Relaxed crystal structures

Pr6CoBr10 (P-1), relaxed in r2SCAN+rVV10:
{"group": "P-1", "cell": {"a": 7.564, "b": 9.419, "c": 9.277, "alpha": 109.7, "beta": 107.21, "gamma": 97.53}, "sites": [["Pr", "2i", 0.022, 0.9064, 0.704], ["Pr", "2i", 0.1259, 0.7475, 0.044], ["Pr", "2i", 0.3773, 0.1899, 0.1502], ["Co", "1a", 0, 0, 0], ["Br", "2i", 0.0923, 0.8233, 0.3717], ["Br", "2i", 0.1869, 0.6346, 0.7243], ["Br", "2i", 0.2696, 0.4601, 0.0821], ["Br", "2i", 0.377, 0.2803, 0.4811], ["Br", "2i", 0.4465, 0.084, 0.8196]]}

Cs2CoBr4 (Pnma), relaxed in r2SCAN+rVV10:
{"group": "Pnma", "cell": {"a": 10.156, "b": 7.607, "c": 13.22}, "sites": [["Cs", "4c", 0.1375, 0.25, 0.1033], ["Cs", "4c", 1.0239, 0.75, 0.3344], ["Co", "4c", 0.2375, 0.25, 0.4216], ["Br", "4c", 1.0039, 0.25, 0.3933], ["Br", "4c", 0.3142, 0.25, 0.5923], ["Br", "8d", 0.3293, 0.9944, 0.3457]]}

CoBr2 (I-42d), relaxed in r2SCAN+rVV10:
{"group": "I-42d", "cell": {"a": 5.601, "c": 10.663}, "sites": [["Co", "4a", 0, 0, 0], ["Br", "8d", 0.2511, 0.25, 0.125]]}

CoBr2 (Pnnm), relaxed in r2SCAN+rVV10:
{"group": "Pnnm", "cell": {"a": 6.255, "b": 5.836, "c": 3.808}, "sites": [["Co", "2a", 0, 0, 0], ["Br", "4g", 0.3336, 0.2719, 0]]}

Co2TeBr2 (I-4m2), relaxed in r2SCAN+rVV10:
{"group": "I-4m2", "cell": {"a": 3.981, "c": 17.11}, "sites": [["Te", "2a", 0, 0, 0], ["Co", "4f", 0, 0.5, 0.0929], ["Br", "4e", 0, 0, 0.3271]]}

CoMn2Br6 (Pnnm), relaxed in r2SCAN+rVV10:
{"group": "Pnnm", "cell": {"a": 6.448, "b": 6.06, "c": 11.452}, "sites": [["Co", "2a", 0, 0, 0], ["Mn", "4e", 0, 0, 0.3334], ["Br", "4g", 0.3342, 0.2576, 0], ["Br", "8h", 0.3404, 0.2656, 0.338]]}

CoIBr (I212121), relaxed in r2SCAN+rVV10:
{"group": "I2_12_12_1", "cell": {"a": 5.912, "b": 5.981, "c": 10.807}, "sites": [["Co", "4c", 0, 0.25, 0.3822], ["I", "4a", 0.2569, 0, 0.25], ["Br", "4b", 0.25, 0.5169, 0]]}

CoIBr (Cc), relaxed in r2SCAN+U:
{"group": "Cc", "cell": {"a": 11.036, "b": 8.815, "c": 7.151, "beta": 142.63}, "sites": [["Co", "4a", 0, 0.8686, 0], ["I", "4a", 0.1248, 0.8801, 0.4992], ["Br", "4a", 0.6385, 0.8591, 0.5273]]}

Co2IBr3 (C2), relaxed in r2SCAN+U:
{"group": "C2", "cell": {"a": 12.593, "b": 6.009, "c": 6.135, "beta": 121.13}, "sites": [["Co", "4c", 0.8726, 0, 0.1283], ["I", "2a", 0, 0.2526, 0], ["Br", "2b", 0, 0.77, 0.5], ["Br", "4c", 0.752, 0.2519, 0.2268]]}

CoBrCl (I212121), relaxed in r2SCAN+U:
{"group": "I2_12_12_1", "cell": {"a": 5.717, "b": 5.829, "c": 10.336}, "sites": [["Co", "4c", 0, 0.25, 0.3791], ["Br", "4a", 0.2445, 0, 0.25], ["Cl", "4b", 0.25, 0.5313, 0]]}

Co2IBr3 (P2221), relaxed in r2SCAN+U:
{"group": "P222_1", "cell": {"a": 6.066, "b": 10.652, "c": 6.147}, "sites": [["I", "2a", 0.252, 0, 0], ["Co", "2c", 0, 0.1366, 0.25], ["Br", "4e", 0.2453, 0.2617, 0.4751], ["Co", "2d", 0.5, 0.3805, 0.25], ["Br", "2b", 0.2727, 0.5, 0]]}

CoBr2 (P-3m1), relaxed in r2SCAN+rVV10:
{"group": "P-3m1", "cell": {"a": 3.719, "c": 6.061}, "sites": [["Co", "1a", 0, 0, 0], ["Br", "2d", "1/3", "2/3", 0.2353]]}
